Relaxed structures from a DFT study of these cases:
- N on O's site with added H near the interface of amorphous Al2O3 on amorphous InGaZnO4
- N on O's site near the interface of amorphous Al2O3 on amorphous InGaZnO4

They can include metastable forms and reference structures, such as a clean host or a free molecule. Learned potentials proposed many of the starting structures, and made any amorphous part.

A periodic cell (Al52Ga20In20NO157Zn20, net moment 1 μB), relaxed in r2SCAN:
270
Lattice="11 0 0 0 11 0 0 0 25.6374" pbc="T T T"
O 7.625 9.485 0.161
O 0.253 9.885 0.24
Ga 8.095 3.693 0.314
In 2.679 4.022 0.521
Zn 6.924 0.209 0.671
Zn 3.55 0.583 0.658
O 5.746 7.278 0.667
O 7.888 5.393 1.115
In 3.658 7.561 1.058
O 1.498 7.769 1.131
In 9.39 8.98 1.089
O 5.966 3.252 1.167
Ga 5.918 5.431 1.187
O 3.994 5.425 1.295
In 0.129 6.21 1.32
Zn 0.137 2.883 1.597
O 9.24 3.044 1.609
O 3.357 9.866 1.588
O 0.385 0.95 1.726
O 3.095 2.237 1.656
Zn 1.476 9.681 1.831
O 1.036 4.469 2.231
O 5.829 0.3 2.357
N 9.662 7.34 2.473
O 8.784 10.604 2.457
Ga 5.846 2.139 2.571
Zn 8.347 5.918 3.014
Ga 10.367 0.275 3.091
O 6.294 5.675 3.1
O 4.3 7.764 3.101
Ga 2.869 2.032 3.456
Zn 8.904 2.918 3.5
O 0.388 9.697 3.49
In 4.279 9.925 3.482
O 1.095 6.713 3.719
O 7.233 2.087 3.785
O 4.633 2.675 3.903
Ga 1.374 4.874 4.032
Ga 10.689 7.919 3.966
Zn 4.964 4.695 4.079
In 7.396 10.937 4.129
O 2.885 0.364 4.168
O 9.301 4.613 4.265
Zn 2.89 7.153 4.264
O 1.681 3.009 4.421
In 5.997 7.395 4.405
O 10.132 1.476 4.475
O 6.005 9.453 4.524
O 3.205 5.219 4.649
Zn 1.575 10.157 5.024
O 7.912 6.934 5.082
O 2.961 8.842 5.165
O 8.775 10.068 5.493
Ga 5.691 2.413 5.551
O 6.16 4.205 5.617
Zn 0.134 2.934 5.678
O 10.67 8.115 5.772
O 0.831 4.896 5.93
O 6.611 0.913 5.95
In 8.275 4.998 6
O 5.043 6.83 6.203
In 2.775 4.044 6.44
In 9.763 0.56 6.49
O 4.115 2.316 6.614
In 8.699 8.258 6.643
O 0.827 10.749 6.731
Zn 0.285 6.533 6.757
O 9.708 2.638 7.029
In 3.838 8.292 6.98
Zn 2.715 0.91 7.111
O 1.479 2.516 7.211
O 4.14 10.395 7.339
Zn 5.649 5.375 7.41
O 9.416 6.302 7.427
O 1.729 7.675 7.637
In 6.342 10.816 7.666
O 7.437 4.442 7.84
O 7.041 8.816 7.822
Ga 0.8 9.293 7.896
O 3.99 4.497 8.081
O 8.424 0.414 8.15
In 8.073 2.549 8.524
Ga 4.39 2.692 8.583
O 10.097 9.034 8.612
O 6.06 1.871 8.651
In 0.231 3.039 8.822
O 3.307 1.158 9.139
Zn 8.557 5.507 9.061
O 4.173 8.324 9.089
Ga 3.864 10.22 9.249
O 5.909 6.11 9.286
O 1.931 9.758 9.354
O 10.926 1.102 9.542
Zn 2.232 7.611 9.61
O 9.435 3.793 9.669
In 6.295 8.143 9.668
O 5.688 10.386 9.828
O 1.684 3.881 10.031
In 9.332 10.919 10
Zn 1.62 0.507 10.124
Ga 9.974 7.894 10.134
O 8.307 7.062 10.239
Ga 4.666 5.266 10.327
O 4.53 3.398 10.408
O 0.472 6.913 10.381
Zn 6.097 1.258 10.562
O 8.046 1.501 10.591
O 3.18 6.388 10.771
Ga 2.872 2.985 11.211
O 9.755 9.361 11.298
In 1.204 5.324 11.605
O 2.17 1.378 11.708
In 9.184 2.82 11.739
O 3.387 9.348 11.813
O 5.424 5.905 12.012
Zn 7.515 6.27 11.972
Ga 4.223 7.492 11.966
O 5.899 8.46 11.957
O 5.202 1.206 12.239
O 10.942 3.679 12.271
O 8.123 4.527 12.387
Zn 5.009 10.308 12.379
O 2.83 4.22 12.552
O 10.119 1.044 12.751
Ga 0.939 1.232 13.051
Ga 9.802 8.93 13.101
O 8.308 7.739 13.21
Ga 2.298 9.107 13.317
Zn 4.356 4.881 13.429
O 0.553 8.269 13.404
O 3.261 7.343 13.499
O 0.584 5.61 13.634
Ga 5.93 2.019 13.679
O 7.787 2.167 13.738
Ga 6.699 8.427 13.766
O 1.542 10.731 13.918
O 5.88 3.826 14.001
Al 7.755 4.048 14.048
Al 0.075 3.99 14.073
O 6.257 10.182 14.052
O 1.004 2.501 14.325
Al 0.657 6.981 14.642
O 9.499 9.926 14.594
In 9.311 1.057 14.778
O 9.439 3.782 14.829
O 7.474 5.574 15.015
O 3.139 9.225 15.096
O 5.743 7.598 15.211
O 4.138 5.688 15.333
Al 3.659 7.5 15.318
O 5.324 1.442 15.369
O 10.217 7.232 15.607
O 1.987 6.77 15.734
Al 1.972 10.425 15.661
Al 6.187 10.918 15.66
O 3.083 3.397 15.827
Al 5.839 5.684 15.815
Al 8.651 6.484 16.034
Al 1.421 2.513 16.075
O 0.674 4.26 16.054
Al 2.462 5.045 16.079
Al 9.842 8.97 16.066
O 7.83 0.296 16.207
O 2.263 0.994 16.307
O 8.194 8.24 16.34
Al 4.604 2.751 16.411
O 0.483 9.656 16.369
O 10.546 1.863 16.458
Al 9.824 3.561 16.654
O 5.758 4.092 16.76
O 5.533 9.738 16.781
Al 6.524 8.213 16.921
O 8.082 2.788 17.216
O 8.934 5.131 17.169
O 6.665 6.384 17.348
O 3.969 7.647 17.29
Al 7.296 4.305 17.603
O 2.734 10.149 17.682
Al 7.899 1.135 17.764
Al 4.196 9.296 17.839
O 4.302 1.929 17.927
O 2.527 5.201 17.853
Al 2.641 1.047 18.146
O 1.545 2.58 18.057
Al 0.993 9.575 18.084
Al 2.741 6.865 18.338
O 10.318 3.502 18.483
O 10.188 9.082 18.545
O 6.486 0.515 18.631
Al 10.887 1.782 18.632
Al 1.159 4.3 18.643
O 1.38 7.937 18.555
O 9.325 0.8 18.742
O 6.765 8.495 18.696
O 0.875 0.205 18.82
O 0.116 5.738 18.861
Al 7.213 6.78 19.129
Al 9.465 5.029 19.217
O 7.486 4.718 19.309
O 8.948 6.817 19.334
Al 10.701 7.423 19.266
Al 5.12 1.487 19.467
O 4.559 9.324 19.617
Al 9.475 10.288 19.645
Al 6.385 9.951 19.785
O 3.347 0.861 19.879
O 3.449 6.731 19.958
O 5.933 6.364 20.292
O 0.437 1.917 20.442
O 6.002 2.779 20.434
O 1.855 4.255 20.359
O 7.994 10.171 20.506
Al 0.967 0.2 20.713
Al 6.165 4.603 20.741
Al 4.853 7.746 20.73
O 2.048 9.752 20.822
O 5.573 0.325 20.87
O 9.814 4.671 20.938
O 0.125 7.452 20.991
Al 3.75 10.435 20.951
Al 2.956 5.465 21.075
O 10.44 10.359 21.073
O 6.223 8.743 21.436
Al 1.273 3 21.487
O 4.385 4.546 21.626
Al 6.618 1.635 21.802
Al 0.082 5.765 21.819
Al 1.665 8.175 21.762
O 3.624 8.301 21.973
Al 7.595 9.598 22.132
O 7.21 4.883 22.208
O 1.849 6.291 22.178
O 8.265 2.35 22.263
Al 8.876 4.212 22.391
O 0.991 0.462 22.524
O 2.68 2.427 22.462
O 0.474 3.992 22.682
O 3.86 10.929 22.757
Al 4.132 3.321 22.883
Al 10.6 10.229 22.863
O 7.003 0.096 22.987
O 9.063 9.049 22.986
O 5.578 2.317 23.098
O 9.782 5.922 23.063
Al 2.457 0.843 23.304
O 0.775 8.862 23.261
O 5.037 6.498 23.529
Al 6.553 5.735 23.628
Al 4.163 7.966 23.602
Al 5.359 10.883 23.725
Al 9.295 7.434 23.767
Al 8.731 1.738 23.879
O 10.001 0.518 24.168
O 9.3 3.563 24.222
O 7.588 7.112 24.181
O 5.392 9.161 24.22
Al 0.086 3.926 24.372
O 4.01 3.418 24.652
O 2.853 8.067 24.741
O 6.578 4.416 24.815
O 2.139 0.493 24.963
Al 5.71 2.692 24.981
Al 1.061 8.401 25
Al 6.595 8.235 25.146
O 5.21 0.836 25.236
O 7.544 1.905 25.217
O 10.326 7.595 25.209
O 0.588 2.533 25.309
O 0.955 5.13 25.319
Al 0.425 0.71 25.482

A periodic cell (Al52Ga20In20NO157Zn20, charge -1), relaxed in r2SCAN:
270
Lattice="11 0 0 0 11 0 0 0 25.6374" pbc="T T T"
Ga 8.344 3.686 0.101
O 9.729 4.907 0.197
O 7.618 9.492 0.222
O 0.324 10.033 0.266
In 2.558 3.971 0.435
O 5.745 7.178 0.635
Zn 7.031 0.257 0.74
Zn 3.545 0.591 0.684
O 5.831 3.221 1.139
Ga 5.727 5.288 1.086
In 3.615 7.51 1.068
In 9.436 9.069 1.129
In 0.063 6.224 1.191
O 1.485 7.832 1.159
O 3.883 5.382 1.341
Zn 10.802 3.101 1.518
O 3.09 2.253 1.629
O 3.378 9.88 1.603
O 0.316 1.158 1.719
O 8.876 2.838 1.667
Zn 1.492 9.724 1.85
O 0.928 4.51 2.226
O 5.862 0.323 2.378
N 9.646 7.405 2.477
O 8.761 10.701 2.455
Ga 5.814 2.159 2.571
O 6.472 5.571 2.874
Ga 10.354 0.404 3.054
O 4.335 7.749 3.087
Zn 8.449 6.092 3.256
Ga 2.83 2.079 3.414
O 0.369 9.805 3.479
In 4.285 9.942 3.49
Zn 8.791 2.979 3.557
O 1.131 6.781 3.77
O 7.121 2.145 3.886
O 4.595 2.726 3.883
Ga 10.724 7.984 3.918
Zn 5.022 4.728 3.961
Ga 1.383 4.928 3.972
O 2.892 0.412 4.148
In 7.383 10.963 4.151
O 9.321 4.618 4.341
Zn 2.924 7.174 4.293
O 1.687 3.059 4.421
In 5.992 7.378 4.354
O 10.081 1.535 4.497
O 6.018 9.441 4.508
O 3.252 5.233 4.583
Zn 1.576 10.222 5.003
O 7.85 6.913 5.129
O 2.973 8.903 5.135
Ga 5.716 2.449 5.494
O 8.751 10.101 5.518
Zn 0.1 3.017 5.639
O 6.154 4.268 5.581
O 10.636 8.146 5.744
O 0.857 4.939 5.905
O 6.593 0.928 5.977
In 8.26 4.983 6.063
O 5.018 6.874 6.173
In 2.792 4.045 6.357
In 9.758 0.606 6.482
O 4.139 2.336 6.594
In 8.684 8.281 6.637
Zn 0.28 6.568 6.699
O 0.813 10.778 6.721
O 9.687 2.696 7.032
In 3.829 8.338 6.961
Zn 2.716 0.952 7.086
O 1.468 2.54 7.176
O 4.13 10.432 7.335
Zn 5.605 5.416 7.386
O 9.409 6.322 7.432
O 1.722 7.716 7.615
In 6.337 10.844 7.684
O 7.04 8.847 7.842
O 7.388 4.454 7.878
Ga 0.788 9.325 7.884
O 3.962 4.518 8.043
O 8.428 0.447 8.156
In 8.062 2.569 8.542
Ga 4.386 2.727 8.554
O 10.091 9.059 8.613
O 6.05 1.89 8.67
In 0.23 3.074 8.788
O 3.293 1.196 9.13
Zn 8.544 5.528 9.068
O 4.153 8.359 9.075
Ga 3.843 10.255 9.237
O 5.875 6.145 9.275
O 1.914 9.791 9.35
O 10.911 1.147 9.547
Zn 2.221 7.626 9.59
O 9.434 3.82 9.668
In 6.269 8.167 9.67
O 5.661 10.412 9.846
O 1.676 3.896 10.019
In 9.331 10.943 10.001
Zn 1.607 0.547 10.113
Ga 9.964 7.908 10.122
O 8.294 7.08 10.244
Ga 4.654 5.291 10.332
O 4.521 3.425 10.389
O 0.463 6.93 10.38
Zn 6.079 1.296 10.573
O 8.037 1.52 10.605
O 3.168 6.417 10.769
Ga 2.865 3 11.197
O 9.744 9.374 11.294
In 1.192 5.325 11.598
O 2.168 1.389 11.711
In 9.192 2.85 11.728
O 3.369 9.364 11.833
O 5.413 5.928 12.016
Zn 7.502 6.274 11.97
Ga 4.203 7.51 11.975
O 5.879 8.483 11.966
O 5.194 1.227 12.255
O 10.952 3.677 12.268
O 8.1 4.529 12.391
Zn 5 10.328 12.369
O 2.829 4.233 12.537
O 10.109 1.062 12.761
Ga 0.93 1.258 13.052
Ga 9.786 8.934 13.09
O 8.29 7.747 13.211
Ga 2.282 9.126 13.332
Zn 4.342 4.893 13.431
O 0.538 8.279 13.412
O 3.251 7.356 13.514
O 0.589 5.613 13.638
Ga 5.916 2.034 13.702
O 7.77 2.178 13.772
Ga 6.68 8.435 13.769
O 1.514 10.746 13.934
O 5.861 3.84 14.027
Al 0.064 3.994 14.059
Al 7.745 4.056 14.053
O 6.244 10.19 14.067
O 1.001 2.517 14.338
Al 0.651 6.983 14.642
O 9.478 9.933 14.58
In 9.302 1.069 14.785
O 9.433 3.809 14.834
O 7.46 5.577 15.031
O 3.104 9.23 15.117
O 5.734 7.602 15.223
O 4.122 5.691 15.35
Al 3.642 7.504 15.331
O 5.312 1.444 15.39
O 10.201 7.232 15.593
O 1.97 6.775 15.747
Al 1.933 10.427 15.68
Al 6.183 10.922 15.675
Al 5.824 5.672 15.828
O 3.065 3.399 15.851
Al 8.643 6.479 16.043
Al 9.821 8.969 16.035
Al 1.394 2.519 16.092
O 0.659 4.269 16.084
Al 2.442 5.048 16.096
O 7.827 0.293 16.228
O 2.224 0.994 16.329
Al 4.585 2.75 16.429
O 8.187 8.236 16.357
O 0.442 9.661 16.402
O 10.526 1.878 16.452
Al 9.819 3.574 16.666
O 5.741 4.087 16.789
O 5.524 9.742 16.795
Al 6.509 8.209 16.931
O 8.072 2.792 17.227
O 8.922 5.137 17.188
O 3.959 7.656 17.292
O 6.649 6.378 17.367
Al 7.286 4.304 17.628
O 2.708 10.145 17.698
Al 7.898 1.14 17.783
Al 4.18 9.305 17.849
O 4.266 1.908 17.931
O 2.517 5.211 17.869
O 1.525 2.588 18.081
Al 0.966 9.576 18.122
Al 2.605 1.039 18.165
Al 2.74 6.874 18.35
O 10.298 3.51 18.514
O 6.478 0.521 18.648
O 1.373 7.934 18.576
O 10.2 9.092 18.632
Al 10.883 1.807 18.698
Al 1.159 4.309 18.677
O 6.763 8.491 18.703
O 0.869 0.224 18.849
O 9.326 0.82 18.768
O 0.108 5.739 18.904
Al 7.211 6.782 19.145
O 7.48 4.7 19.341
Al 9.46 5.037 19.253
Al 10.699 7.427 19.322
O 8.941 6.816 19.358
Al 5.079 1.473 19.465
O 4.559 9.32 19.62
Al 9.488 10.32 19.692
Al 6.39 9.942 19.794
O 3.322 0.838 19.901
O 3.483 6.737 19.95
O 5.957 6.366 20.329
O 5.922 2.776 20.427
O 1.865 4.268 20.379
O 0.456 1.956 20.49
O 7.993 10.182 20.518
Al 1 0.23 20.743
Al 4.869 7.75 20.738
Al 6.122 4.6 20.77
O 2.042 9.741 20.838
O 5.544 0.302 20.872
O 9.771 4.692 20.996
O 0.114 7.448 21.042
Al 3.745 10.401 20.987
Al 2.964 5.484 21.073
O 10.454 10.421 21.111
O 6.245 8.745 21.431
Al 1.284 3.044 21.566
O 4.392 4.576 21.626
Al 6.527 1.591 21.766
Al 1.663 8.183 21.796
Al 0.121 5.754 21.906
O 8.211 2.163 22.039
O 3.672 8.33 21.991
Al 7.617 9.588 22.144
Al 8.771 3.924 22.223
O 1.908 6.348 22.172
O 7.187 4.789 22.269
O 1.045 0.487 22.541
O 2.735 2.465 22.475
O 0.541 4.085 22.73
O 3.881 10.935 22.796
Al 4.17 3.376 22.913
Al 10.637 10.264 22.894
O 6.998 0.076 23.016
O 9.097 9.072 22.978
O 5.622 2.367 23.11
Al 2.499 0.9 23.322
O 10.016 5.988 23.264
O 0.814 8.905 23.288
O 5.103 6.456 23.533
Al 4.192 7.913 23.619
Al 8.654 1.623 23.734
Al 6.656 5.761 23.686
Al 9.374 7.494 23.813
Al 5.367 10.812 23.777
O 9.237 3.392 23.892
O 9.993 0.524 24.141
O 7.654 7.166 24.189
O 5.422 9.106 24.238
Al 10.883 4.33 24.426
O 4.112 3.488 24.672
O 2.891 8.106 24.758
O 2.142 0.701 24.987
Al 5.705 2.593 25.021
Al 1.097 8.483 25.04
O 7.519 1.925 25.121
O 6.776 4.659 25.115
O 1.23 5.314 25.204
Al 6.621 8.222 25.202
O 5.214 0.794 25.253
O 0.465 2.748 25.3
O 10.348 7.782 25.251
Al 0.419 0.904 25.497

A periodic cell (Al52Ga20In20NO157Zn20, net moment 1 μB), relaxed in r2SCAN:
270
Lattice="11 0 0 0 11 0 0 0 25.6374" pbc="T T T"
Ga 8.367 3.696 0.086
O 9.85 4.897 0.179
O 7.621 9.489 0.201
O 0.343 10.035 0.277
In 2.619 3.871 0.465
Zn 3.569 0.519 0.682
O 5.764 7.178 0.657
Zn 7.032 0.234 0.779
O 5.812 3.207 1.125
Ga 5.739 5.282 1.09
In 3.635 7.501 1.079
O 1.483 7.804 1.149
In 9.428 9.1 1.122
O 3.884 5.365 1.292
In 0.007 6.294 1.265
Zn 10.814 3.131 1.502
O 3.121 2.175 1.65
O 3.368 9.827 1.612
O 0.271 1.19 1.688
O 8.894 2.942 1.677
Zn 1.486 9.69 1.873
O 1.021 4.553 2.091
O 5.815 0.305 2.378
O 8.731 10.734 2.421
N 9.589 7.436 2.494
Ga 5.765 2.144 2.562
O 6.463 5.554 2.879
Ga 10.333 0.422 3.039
O 4.321 7.718 3.105
Zn 8.412 6.093 3.281
Ga 2.817 2.054 3.437
O 0.336 9.812 3.464
In 4.263 9.921 3.512
Zn 8.754 2.979 3.577
O 1.09 6.764 3.707
O 7.096 2.126 3.855
O 4.57 2.721 3.892
Ga 1.396 4.918 3.919
Ga 10.689 7.989 3.932
Zn 5.03 4.72 3.982
O 2.861 0.39 4.16
In 7.364 10.959 4.159
O 1.587 3.057 4.31
O 9.325 4.621 4.333
Zn 2.889 7.155 4.292
In 5.977 7.371 4.383
O 10.046 1.537 4.483
O 6.003 9.433 4.514
O 3.237 5.211 4.555
Zn 1.538 10.202 5.015
O 7.839 6.904 5.144
O 2.936 8.881 5.127
Ga 5.693 2.444 5.504
O 8.75 10.096 5.505
Zn 0.076 3.042 5.625
O 6.163 4.253 5.58
O 10.636 8.143 5.745
O 0.866 4.956 5.867
O 6.572 0.923 5.969
In 8.274 4.968 6.077
O 4.977 6.853 6.174
In 2.777 4.079 6.375
In 9.741 0.616 6.48
O 4.109 2.351 6.583
Zn 0.281 6.565 6.713
In 8.684 8.284 6.655
O 0.793 10.782 6.722
O 9.655 2.719 7.006
In 3.808 8.337 6.965
Zn 2.693 0.961 7.084
O 1.442 2.559 7.141
O 4.107 10.432 7.323
Zn 5.606 5.425 7.408
O 9.417 6.315 7.431
O 1.709 7.723 7.618
In 6.323 10.845 7.686
O 7.023 8.843 7.835
O 7.378 4.469 7.887
Ga 0.776 9.335 7.898
O 3.955 4.525 8.042
O 8.415 0.453 8.149
In 8.048 2.576 8.545
Ga 4.372 2.734 8.554
O 10.073 9.053 8.601
O 6.036 1.896 8.656
In 0.223 3.077 8.785
O 3.273 1.204 9.114
Zn 8.546 5.531 9.078
O 4.142 8.365 9.073
Ga 3.829 10.261 9.23
O 5.864 6.152 9.289
O 1.903 9.796 9.355
O 10.905 1.135 9.5
Zn 2.217 7.631 9.598
O 9.43 3.819 9.663
In 6.258 8.175 9.676
O 5.649 10.422 9.83
O 1.673 3.895 10.011
In 9.32 10.953 10.002
Zn 1.592 0.552 10.114
Ga 9.959 7.912 10.124
O 8.288 7.086 10.241
O 4.517 3.427 10.387
Ga 4.654 5.294 10.356
O 0.457 6.932 10.375
Zn 6.066 1.302 10.568
O 8.026 1.53 10.598
O 3.164 6.421 10.776
Ga 2.861 3.002 11.196
O 9.745 9.383 11.287
In 1.191 5.329 11.597
O 2.16 1.393 11.706
In 9.179 2.856 11.735
O 3.366 9.369 11.834
O 5.41 5.934 12.029
Zn 7.5 6.283 11.974
Ga 4.2 7.516 11.981
O 5.877 8.492 11.962
O 5.19 1.233 12.254
O 10.946 3.683 12.262
O 8.098 4.539 12.395
Zn 4.99 10.335 12.384
O 2.83 4.236 12.531
O 10.106 1.068 12.752
Ga 0.926 1.262 13.052
Ga 9.786 8.941 13.084
O 8.29 7.755 13.209
Ga 2.279 9.13 13.331
Zn 4.336 4.894 13.442
O 0.537 8.281 13.408
O 3.247 7.362 13.52
O 0.602 5.61 13.642
Ga 5.916 2.04 13.699
O 7.772 2.185 13.764
Ga 6.679 8.441 13.768
O 1.509 10.75 13.932
O 5.861 3.845 14.034
Al 0.059 3.997 14.052
Al 7.743 4.063 14.058
O 6.24 10.194 14.068
O 0.993 2.52 14.34
Al 0.656 6.986 14.639
O 9.478 9.941 14.574
In 9.302 1.077 14.784
O 9.435 3.812 14.838
O 7.464 5.58 15.042
O 3.103 9.237 15.119
O 5.74 7.608 15.228
Al 3.641 7.511 15.334
O 5.315 1.45 15.387
O 4.123 5.699 15.354
O 10.204 7.235 15.586
Al 1.929 10.434 15.674
Al 6.183 10.929 15.675
O 3.066 3.404 15.848
Al 5.826 5.681 15.833
O 1.97 6.781 15.754
Al 8.651 6.484 16.046
Al 9.824 8.973 16.022
Al 1.397 2.523 16.092
O 0.66 4.271 16.101
Al 2.443 5.053 16.098
O 7.829 0.303 16.226
O 2.226 0.996 16.328
Al 4.589 2.758 16.423
O 8.195 8.241 16.365
O 0.441 9.665 16.402
O 10.529 1.88 16.464
Al 9.827 3.581 16.67
O 5.743 4.096 16.794
O 5.531 9.749 16.803
Al 6.517 8.215 16.933
O 8.078 2.802 17.233
O 8.933 5.148 17.201
O 3.965 7.662 17.297
O 6.656 6.383 17.378
Al 7.29 4.315 17.629
O 2.713 10.151 17.707
Al 7.905 1.148 17.78
Al 4.185 9.31 17.85
O 4.274 1.912 17.926
O 2.522 5.214 17.872
O 1.533 2.587 18.084
Al 0.97 9.577 18.119
Al 2.613 1.042 18.159
Al 2.744 6.877 18.348
O 10.306 3.514 18.523
O 1.379 7.937 18.582
O 10.209 9.093 18.647
O 6.489 0.529 18.656
Al 10.889 1.806 18.685
Al 1.164 4.309 18.67
O 6.769 8.498 18.711
O 9.329 0.824 18.772
O 0.874 0.222 18.854
O 0.118 5.74 18.932
Al 7.221 6.79 19.149
O 7.485 4.702 19.349
Al 9.465 5.04 19.253
Al 10.708 7.433 19.327
O 8.95 6.819 19.379
Al 5.088 1.482 19.456
O 4.567 9.326 19.629
Al 9.498 10.326 19.694
Al 6.401 9.95 19.792
O 3.332 0.851 19.901
O 3.484 6.742 19.954
O 5.967 6.375 20.339
O 5.926 2.781 20.433
O 1.88 4.268 20.377
O 0.463 1.952 20.488
O 8.004 10.18 20.524
Al 1.008 0.228 20.74
Al 4.874 7.758 20.737
Al 6.13 4.609 20.764
O 5.554 0.306 20.878
O 2.063 9.745 20.857
O 9.769 4.693 21.012
Al 3.759 10.423 20.976
Al 2.976 5.484 21.072
O 0.138 7.444 21.052
O 10.463 10.421 21.117
Al 1.317 3.028 21.545
O 6.247 8.753 21.451
O 4.405 4.581 21.631
Al 6.531 1.591 21.754
Al 1.689 8.181 21.805
Al 0.131 5.747 21.883
O 8.219 2.143 22.037
O 3.673 8.289 22.008
Al 7.638 9.579 22.144
Al 8.756 3.887 22.2
O 1.914 6.326 22.196
O 7.192 4.775 22.276
O 1.057 0.489 22.547
O 2.76 2.455 22.469
O 0.564 4.069 22.711
O 3.899 10.922 22.796
Al 4.195 3.367 22.901
Al 10.656 10.266 22.894
O 7.035 0.073 23.035
O 9.121 9.068 22.984
O 5.646 2.358 23.116
Al 2.519 0.891 23.319
O 10.08 5.979 23.295
O 0.827 8.905 23.298
O 5.117 6.428 23.582
Al 4.202 7.883 23.629
Al 8.623 1.573 23.734
Al 6.679 5.753 23.693
Al 9.402 7.49 23.814
Al 5.388 10.785 23.77
O 9.236 3.381 23.89
O 10.011 0.536 24.156
O 7.68 7.161 24.181
O 5.423 9.084 24.243
Al 10.85 4.305 24.348
O 4.126 3.463 24.664
O 2.888 8.061 24.764
O 2.162 0.7 24.99
Al 5.709 2.547 25.025
Al 1.106 8.496 25.046
O 7.53 1.923 25.14
O 6.838 4.691 25.15
O 1.27 5.304 25.132
O 5.226 0.761 25.25
Al 6.631 8.204 25.199
O 0.549 2.796 25.288
O 10.356 7.78 25.27
Al 0.439 0.909 25.49
